Relaxed structures: I41md NbP(001) on I4/mmm BaO2(001)

5 cells of NbP(001) on 4 of BaO2(001), with [120] along [100]; the film is strained by +1.7% and +1.7% in the plane and −1.5% along its normal. The learned potential PET-MAD placed the film on the substrate, for up to three pairs of terminations. DFT then relaxed up to 6 Å on each side of the interface, with the rest of the substrate held and the rest of the film rigid, and the same atoms of each slab alone.

The interface (24 Ba, 25 Nb, 48 O and 25 P atoms), relaxed in r2SCAN+rVV10:
122
Lattice="7.5807 0 0 0 7.5807 0 0 0 48" pbc="T T F"
O 3.787 3.781 7.209
O 7.577 3.781 7.209
O 3.787 7.572 7.209
O 7.577 7.572 7.209
Ba 1.89 1.881 7.968
Ba 5.68 1.881 7.968
Ba 1.89 5.672 7.968
Ba 5.68 5.672 7.968
O 3.784 3.783 8.703
O 7.574 3.783 8.703
O 3.784 7.573 8.703
O 7.574 7.573 8.703
O 1.892 1.896 10.606
O 5.683 1.896 10.606
O 1.892 5.687 10.606
O 5.683 5.687 10.606
Ba 3.787 3.784 11.348
Ba 7.577 3.784 11.348
Ba 3.787 7.574 11.348
Ba 7.577 7.574 11.348
O 1.895 1.895 12.085
O 5.686 1.895 12.085
O 1.895 5.686 12.085
O 5.686 5.686 12.085
O 0 0 14.002
O 3.79 0 14.002
O 0 3.79 14.002
O 3.79 3.79 14.002
Ba 1.895 1.895 14.747
Ba 5.686 1.895 14.747
Ba 1.895 5.686 14.747
Ba 5.686 5.686 14.747
O 0 0 15.492
O 3.79 0 15.492
O 0 3.79 15.492
O 3.79 3.79 15.492
O 1.895 1.895 17.408
O 5.686 1.895 17.408
O 1.895 5.686 17.408
O 5.686 5.686 17.408
Ba 0 0 18.153
Ba 3.79 0 18.153
Ba 0 3.79 18.153
Ba 3.79 3.79 18.153
O 1.895 1.895 18.898
O 5.686 1.895 18.898
O 1.895 5.686 18.898
O 5.686 5.686 18.898
O 0 0 20.815
O 3.79 0 20.815
O 0 3.79 20.815
O 3.79 3.79 20.815
Ba 1.898 1.894 21.584
Ba 5.695 1.898 21.618
Ba 1.902 5.686 21.62
Ba 5.691 5.682 21.612
O 0.03 0.011 22.275
O 3.771 0.017 22.279
O 0.034 3.778 22.286
O 3.763 3.774 22.281
O 5.719 1.877 24.329
O 5.696 5.694 24.275
O 1.926 5.7 24.444
O 1.92 1.864 24.616
Ba 3.893 0.037 24.783
Ba 3.767 3.832 24.794
Ba 7.527 3.769 24.846
Ba 0.025 7.522 24.768
O 5.546 3.873 26.897
O 0.19 6.758 27.449
O 5.184 7.576 27.387
O 1.556 3.831 27.487
Nb 6.728 0.554 28.633
Nb 0.854 5.371 28.572
Nb 2.279 2.455 28.715
Nb 5.387 3.783 28.655
Nb 3.981 6.962 28.769
P 1.653 0.117 29.595
P 7.548 2.866 29.619
P 3.175 4.658 29.646
P 4.556 1.608 29.681
P 6.142 5.949 29.736
Nb 3.087 0.775 31.547
Nb 1.584 3.797 31.479
Nb 0.094 6.834 31.503
Nb 6.137 2.27 31.567
Nb 4.61 5.321 31.588
P 5.387 0.008 32.476
P 0.83 1.529 32.467
P 3.839 3.047 32.473
P 6.913 4.553 32.467
P 2.329 6.071 32.466
Nb 1.589 0.011 34.364
Nb 4.621 1.527 34.364
Nb 0.072 3.043 34.364
Nb 3.105 4.559 34.364
Nb 6.137 6.076 34.364
P 6.896 0.768 35.278
P 2.348 2.285 35.278
P 5.38 3.801 35.278
P 0.832 5.317 35.278
P 3.864 6.833 35.278
Nb 5.383 0.008 37.155
Nb 0.835 1.524 37.155
Nb 3.867 3.04 37.155
Nb 6.899 4.556 37.155
Nb 2.351 6.073 37.155
P 3.11 0.765 38.095
P 6.142 2.281 38.095
P 1.593 3.797 38.095
P 4.626 5.314 38.095
P 0.077 6.83 38.095
Nb 6.902 0.765 40.027
Nb 2.354 2.281 40.027
Nb 5.386 3.797 40.027
Nb 0.838 5.313 40.027
Nb 3.87 6.83 40.027
P 1.594 0.005 40.873
P 4.627 1.521 40.873
P 0.078 3.037 40.873
P 3.11 4.554 40.873
P 6.143 6.07 40.873

The strained slab of I41md NbP(001) alone (25 Nb and 25 P atoms), relaxed in r2SCAN+rVV10:
50
Lattice="7.5807 0 0 0 7.5807 0 0 0 25.6" pbc="T T F"
Nb 6.951 0.757 6.737
Nb 2.4 2.275 6.737
Nb 5.432 3.792 6.732
Nb 0.885 5.306 6.729
Nb 3.92 6.822 6.732
P 4.676 1.516 7.478
P 0.126 3.034 7.479
P 3.159 4.55 7.481
P 6.193 6.063 7.481
P 1.645 7.579 7.479
Nb 3.16 0.758 9.406
Nb 6.192 2.275 9.406
Nb 1.644 3.791 9.407
Nb 4.676 5.307 9.407
Nb 0.128 6.823 9.407
P 5.434 0 10.332
P 0.886 1.516 10.332
P 3.918 3.032 10.332
P 6.95 4.548 10.332
P 2.402 6.065 10.332
Nb 1.644 0 12.221
Nb 4.676 1.516 12.221
Nb 0.128 3.033 12.221
Nb 3.16 4.549 12.221
Nb 6.192 6.065 12.221
P 6.952 0.758 13.135
P 2.403 2.274 13.135
P 5.436 3.79 13.135
P 0.887 5.306 13.135
P 3.919 6.822 13.135
Nb 0.89 1.513 15.012
Nb 3.922 3.03 15.012
Nb 6.955 4.546 15.012
Nb 2.406 6.062 15.012
Nb 5.439 7.578 15.012
P 3.165 0.755 15.952
P 6.197 2.271 15.952
P 1.649 3.787 15.952
P 4.681 5.303 15.952
P 0.133 6.819 15.952
Nb 6.957 0.754 17.884
Nb 2.409 2.27 17.884
Nb 5.441 3.787 17.884
Nb 0.893 5.303 17.884
Nb 3.925 6.819 17.884
P 4.682 1.511 18.73
P 0.133 3.027 18.73
P 3.166 4.543 18.73
P 6.198 6.059 18.73
P 1.649 7.575 18.73
